Relaxed structures: P21 AsS2(100) on Pnma Ca2Sn(001)

1 cell of AsS2(100) on 2 of Ca2Sn(001), with [001] along [100]; the film is strained by +0.9% and −0.4% in the plane and +0.3% along its normal. The learned potential PET-MAD placed the film on the substrate, for up to three pairs of terminations. DFT then relaxed up to 6 Å on each side of the interface, with the rest of the substrate held and the rest of the film rigid, and the same atoms of each slab alone.

The interface (32 As, 40 Ca, 64 S and 20 Sn atoms), relaxed in r2SCAN+rVV10:
156
Lattice="0 7.9072 0 -10.081 0 0 0 0 64.8" pbc="T T F"
Ca -6.301 3.78 6.833
Ca -1.261 3.78 6.833
Sn -8.822 2.051 7.398
Sn -3.781 2.051 7.398
Ca -8.829 6.814 7.529
Ca -3.788 6.814 7.529
Ca -6.302 1.148 8.995
Ca -1.262 1.148 8.995
Sn -6.306 5.927 9.298
Sn -1.266 5.927 9.298
Ca -8.821 3.787 10.079
Ca -3.78 3.787 10.079
Ca -8.818 7.76 11.287
Ca -3.778 7.76 11.287
Sn -6.301 1.98 12.032
Sn -1.26 1.98 12.032
Ca -6.301 5.196 12.397
Ca -1.26 5.196 12.397
Ca -8.821 2.712 13.75
Ca -3.78 2.712 13.75
Sn -8.821 5.927 14.115
Sn -3.78 5.927 14.115
Ca -6.301 0.179 14.824
Ca -1.26 0.179 14.824
Ca -6.301 4.132 16.088
Ca -1.26 4.132 16.088
Sn -8.821 1.973 16.797
Sn -3.78 1.973 16.797
Ca -8.821 6.665 17.162
Ca -3.78 6.665 17.162
Ca -6.301 1.242 18.515
Ca -1.26 1.242 18.515
Sn -6.301 5.934 18.881
Sn -1.26 5.934 18.881
Ca -8.821 3.775 19.59
Ca -3.78 3.775 19.59
Ca -8.821 7.728 20.854
Ca -3.78 7.728 20.854
Sn -6.301 1.98 21.563
Sn -1.26 1.98 21.563
Ca -6.301 5.196 21.928
Ca -1.26 5.196 21.928
Ca -8.821 2.712 23.281
Ca -3.78 2.712 23.281
Sn -8.821 5.927 23.646
Sn -3.78 5.927 23.646
Ca -6.377 0.212 24.386
Ca -1.249 0.196 24.451
Ca -1.259 3.968 25.541
Ca -6.291 4.028 25.613
Sn -8.867 2.012 26.396
Sn -3.8 2.039 26.399
Ca -3.922 6.819 26.463
Ca -8.832 6.727 26.72
Sn -1.57 5.756 28.05
Sn -6.28 5.827 28.289
Ca -1.263 1.114 28.395
Ca -6.433 1.216 28.415
Ca -3.918 3.807 29.347
As -4.003 7.093 29.311
Ca -8.774 4.177 29.746
S -0.325 6.715 29.997
S -1.429 3.002 30.392
S -5.402 2.007 30.827
S -7.48 1.853 30.891
S -3.728 5.92 31.232
S -7.155 5.645 31.486
As -1.794 6.907 31.875
As -0.254 3.574 32.232
As -7.796 7.29 32.653
S -1.252 5.308 33.334
S -0.612 1.94 33.717
S -5.87 7.726 33.796
As -2.837 1.967 34.064
S -5.752 4.11 34.173
As -7.97 3.878 34.526
S -2.705 0.113 35.414
As -5.809 6.083 35.392
S -2.965 3.614 35.702
S -8.019 5.749 35.83
S -8.062 2.081 35.943
S -0.864 0.176 36.326
S -1.108 3.682 36.546
As -5.935 1.969 36.605
As -0.876 1.851 37.943
S -6.187 0.097 37.964
S -5.904 3.652 38.21
S -3.036 1.747 38.527
S -3.081 6.097 38.543
S -8.034 0.142 38.831
As -0.855 5.842 38.853
S -7.751 3.678 39.069
As -3.045 7.89 39.998
S -0.836 4.07 40.345
S -0.819 7.618 40.352
As -8.005 1.833 40.452
S -5.851 1.72 41.033
As -2.98 3.941 40.952
S -5.917 6.073 41.042
As -8.134 5.848 41.452
S -2.718 2.122 42.359
As -5.841 7.855 42.529
S -2.961 5.636 42.572
S -8.096 4.04 42.885
S -8.058 7.648 42.899
S -0.864 2.166 43.202
S -1.108 5.672 43.422
As -5.935 3.959 43.48
S -6.187 2.087 44.839
As -0.876 3.841 44.818
S -5.904 5.642 45.086
S -3.081 0.18 45.418
S -3.036 3.737 45.403
S -8.034 2.132 45.706
As -0.855 7.832 45.729
S -7.751 5.668 45.945
As -3.045 1.973 46.874
S -0.819 1.701 47.228
S -0.836 6.061 47.221
As -8.005 3.823 47.328
As -2.98 5.931 47.828
S -5.917 0.156 47.918
S -5.851 3.711 47.909
As -8.134 7.838 48.328
S -2.718 4.112 49.235
As -5.841 1.938 49.404
S -2.961 7.626 49.448
S -8.058 1.731 49.775
S -8.096 6.03 49.761
S -0.864 4.156 50.078
S -1.108 7.662 50.298
As -5.935 5.949 50.356
S -6.187 4.077 51.715
As -0.876 5.831 51.694
S -5.904 7.633 51.962
S -3.081 2.17 52.294
S -3.036 5.727 52.279
As -0.854 1.925 52.545
S -8.005 4.112 52.624
S -7.719 7.638 52.892
As -3.04 3.964 53.733
S -0.799 0.165 54.032
S -0.808 3.701 54.039
As -7.936 5.787 54.254
As -2.898 0.081 54.804
S -5.787 5.652 54.852
S -5.88 1.997 55.046
As -8.133 1.858 55.491
S -2.505 6.18 56.214
As -5.746 3.883 56.309
S -2.712 1.681 56.505
S -0.492 6.121 56.529
S -7.957 3.734 56.805
S -0.75 1.901 56.985
S -7.943 0.211 57.133
As -10.023 7.861 57.944

The strained slab of P21 AsS2(100) alone (32 As and 64 S atoms), relaxed in r2SCAN+rVV10:
96
Lattice="0 7.9072 0 -10.081 0 0 0 0 40.96" pbc="T T F"
As -5.037 7.897 6.661
S -2.945 7.63 7.465
S -5.795 5.954 7.671
S -2.989 4.108 7.866
S -5.553 1.738 8.089
S -7.768 6.174 8.152
As -0.776 3.962 8.298
S -7.57 1.695 8.448
As -3.125 6.02 9.145
S -0.868 5.862 9.568
S -0.786 2.176 9.751
As -7.941 7.789 9.837
As -2.931 2.071 10.383
S -5.877 4.137 10.602
S -5.845 7.703 10.607
As -8.107 3.9 10.91
S -2.699 0.216 11.736
S -2.96 3.75 11.992
As -5.897 5.942 12.087
S -8.106 2.099 12.338
S -8.129 5.711 12.35
S -0.874 0.244 12.665
As -5.946 2.037 12.944
S -1.118 3.75 12.885
S -6.197 0.165 14.302
As -0.887 1.919 14.281
S -5.914 3.72 14.549
S -3.046 1.815 14.866
S -3.091 6.165 14.881
S -8.045 0.21 15.169
As -0.865 5.91 15.192
S -7.761 3.746 15.408
As -3.055 0.05 16.337
S -0.847 4.138 16.684
S -0.83 7.686 16.691
As -8.015 1.901 16.791
As -2.99 4.009 17.291
S -5.861 1.788 17.372
S -5.927 6.141 17.381
As -8.145 5.916 17.791
S -2.728 2.19 18.698
As -5.851 0.016 18.867
S -2.971 5.704 18.911
S -8.106 4.108 19.224
S -8.069 7.715 19.238
S -0.874 2.234 19.541
As -5.946 4.027 19.819
S -1.118 5.74 19.761
S -6.197 2.155 21.178
As -0.887 3.909 21.157
S -5.914 5.71 21.425
S -3.046 3.805 21.742
S -3.091 0.247 21.757
S -8.045 2.2 22.045
As -0.865 7.9 22.068
S -7.761 5.736 22.284
As -3.055 2.041 23.213
S -0.83 1.769 23.567
S -0.847 6.128 23.56
As -8.015 3.891 23.667
S -5.861 3.778 24.248
As -2.99 5.999 24.167
S -5.927 0.223 24.257
As -8.145 7.906 24.667
S -2.728 4.18 25.574
As -5.851 2.006 25.743
S -2.971 7.694 25.787
S -8.069 1.798 26.114
S -8.106 6.098 26.1
S -0.874 4.224 26.417
S -1.118 7.73 26.636
As -5.946 6.017 26.695
As -0.887 5.899 28.033
S -6.197 4.145 28.054
S -5.914 7.7 28.301
S -3.091 2.237 28.633
S -3.046 5.795 28.617
As -0.864 1.993 28.884
S -8.015 4.18 28.963
S -7.729 7.706 29.231
As -3.05 4.031 30.072
S -0.81 0.233 30.371
S -0.818 3.769 30.378
As -7.946 5.855 30.593
As -2.908 0.149 31.143
S -5.797 5.72 31.191
S -5.89 2.064 31.384
As -8.143 1.926 31.83
As -5.756 3.95 32.648
S -2.515 6.248 32.552
S -2.722 1.748 32.844
S -0.502 6.189 32.867
S -7.967 3.801 33.144
S -0.76 1.969 33.324
S -7.954 0.279 33.471
As -10.033 0.022 34.283
